Relaxed surfaces of Ti2CuZnSi2 (Pmn21)

Miller indices refer to the conventional cell with roughly a = 3.8 Å, b = 6.3 Å, c = 7.2 Å. A slab's termination, or an adsorbate's site, needn't be the most stable one. Unless it was free, the lattice is the bulk crystal's, which may come from another functional.

A (112) slab (10 Cu, 20 Si, 20 Ti and 10 Zn atoms), relaxed in r2SCAN with the first 18 atoms held:
60
Lattice="7.2348 0 0 -3.5014 9.693 0 0 0 25.5749" pbc="T T F"
Si 4.367 1.782 10.962
Zn 2.146 7.136 11.034
Si 3.501 9.085 10.952
Cu -0.414 7.469 12.144
Si -1.799 5.543 12.221
Si 0.934 3.115 12.255
Ti 2.965 4.853 12.519
Ti 1.469 9.601 12.633
Zn 0.422 0.842 12.713
Cu 2.982 1.989 12.879
Ti 5.664 2.936 12.967
Ti 4.139 7.696 13.069
Si 1.634 7.017 13.349
Zn 0.28 5.069 13.431
Si -1.001 9.408 13.359
Cu 4.954 5.401 14.541
Si 3.569 3.475 14.618
Si 6.302 1.047 14.652
Si 5.267 0.016 7.399
Si -2.488 7.212 7.417
Cu -0.526 1.849 7.595
Zn 3.889 4.926 7.553
Ti -0.566 8.898 7.873
Ti 1.32 4.04 8.018
Cu -0.449 6.147 8.093
Ti 2.155 7.062 8.232
Si 1.697 1.475 8.266
Ti 4.132 2.172 8.41
Si -1.199 3.968 8.442
Zn -3.279 9.217 8.499
Si 2.83 5.146 9.831
Cu 1.465 9.516 9.779
Si 0.059 7.588 9.873
Ti -2.431 6.911 10.101
Ti -0.42 2 10.202
Zn 2.228 2.846 10.273
Cu 4.866 4.062 10.505
Ti 0.283 4.993 10.545
Ti 2.268 0.088 10.661
Ti 1.099 2.785 14.931
Ti -0.391 7.56 15.053
Zn 2.233 8.453 15.152
Cu -2.371 9.654 15.267
Ti 3.809 0.864 15.375
Ti 2.273 5.602 15.463
Si 4.368 7.35 15.711
Si -0.226 5.031 15.759
Zn 5.627 3.03 15.866
Cu 3.149 3.287 16.978
Ti 6.457 0.715 17.215
Si 1.67 1.372 17.165
Si 1.005 8.636 17.262
Ti 4.951 5.471 17.371
Cu 3.04 7.489 17.603
Ti -1.534 8.514 17.588
Ti 0.454 3.639 17.698
Zn 0.255 6.388 17.818
Si 2.475 5.237 18.136
Zn 3.838 1.058 18.183
Si 5.295 2.922 18.28

A (103) slab (12 Cu, 24 Si, 24 Ti and 12 Zn atoms), relaxed in r2SCAN with the first 24 atoms held:
72
Lattice="6.232 0 0 0 13.2446 0 0 0 25.847" pbc="T T F"
Ti 1.426 6.295 11.423
Ti 4.806 12.917 11.423
Si 6.153 2.026 11.642
Si 0.079 8.648 11.642
Cu 5.629 4.335 11.796
Cu 0.603 10.958 11.796
Zn 3.74 2.264 12.001
Zn 2.492 8.887 12.001
Si 3.252 4.582 12.167
Si 2.98 11.204 12.167
Ti 1.706 0.314 12.387
Ti 4.526 6.937 12.387
Ti 1.426 3.236 13.46
Ti 4.806 9.858 13.46
Si 0.079 5.589 13.679
Si 6.153 12.211 13.679
Cu 5.629 1.276 13.832
Cu 0.603 7.899 13.832
Zn 2.492 5.828 14.037
Zn 3.74 12.45 14.037
Si 3.252 1.523 14.203
Si 2.98 8.145 14.203
Ti 4.526 3.878 14.424
Ti 1.706 10.5 14.424
Si 0.077 1.549 7.557
Ti 4.847 5.935 7.646
Si 6.155 8.171 7.557
Ti 1.385 12.557 7.646
Zn 2.589 1.773 7.682
Zn 3.643 8.395 7.682
Cu 0.676 3.797 7.842
Si 2.984 4.21 7.835
Cu 5.556 10.419 7.842
Si 3.248 10.832 7.835
Ti 1.672 6.42 8.354
Ti 4.56 13.043 8.354
Ti 4.791 2.778 9.272
Ti 1.441 9.4 9.272
Si 6.144 5.097 9.649
Si 0.087 11.72 9.649
Cu 0.593 0.803 9.792
Cu 5.639 7.426 9.792
Zn 3.654 5.271 9.946
Zn 2.578 11.893 9.946
Si 2.969 1.032 10.034
Si 3.263 7.654 10.034
Ti 1.699 3.355 10.352
Ti 4.533 9.977 10.352
Ti 1.424 0.159 15.483
Ti 4.808 6.781 15.483
Si 0.072 2.531 15.743
Si 6.16 9.153 15.743
Cu 0.596 4.845 15.837
Cu 5.636 11.467 15.837
Zn 2.519 2.736 16.099
Zn 3.713 9.358 16.099
Si 2.991 5.125 16.249
Si 3.241 11.747 16.249
Ti 4.543 0.795 16.573
Ti 1.689 7.417 16.573
Ti 4.764 3.79 17.499
Ti 1.468 10.413 17.499
Cu 0.718 1.713 17.824
Si 6.12 5.998 17.834
Cu 5.514 8.335 17.824
Si 0.112 12.621 17.834
Ti 1.707 4.278 18.263
Zn 3.704 6.286 18.285
Ti 4.525 10.901 18.263
Zn 2.528 12.908 18.285
Si 3.034 2.044 18.397
Si 3.198 8.666 18.397

A (001) slab (4 Cu, 8 Si, 8 Ti and 4 Zn atoms), relaxed in r2SCAN with the first 10 atoms held:
24
Lattice="3.6749 0 0 0 6.232 0 0 0 28.4024" pbc="T T F"
Si 1.837 2.98 11.465
Ti 0 4.806 11.796
Ti 0 1.706 12.954
Si 1.837 6.153 13.282
Zn 1.837 3.74 13.713
Cu 0 5.629 14.69
Si 0 3.252 15.135
Ti 1.837 1.426 15.465
Ti 1.837 4.526 16.624
Si 0 0.079 16.952
Cu 0 5.505 7.535
Si 0 3.145 7.697
Ti 1.837 1.409 8.281
Ti 1.837 4.484 9.175
Si 0 0.082 9.681
Zn 0 2.535 10.028
Cu 1.837 0.608 11.038
Zn 0 2.498 17.388
Cu 1.837 0.642 18.307
Si 1.837 3.01 18.825
Ti 0 4.846 19.246
Ti 0 1.719 20.223
Si 1.837 6.209 20.554
Zn 1.837 3.718 21.14
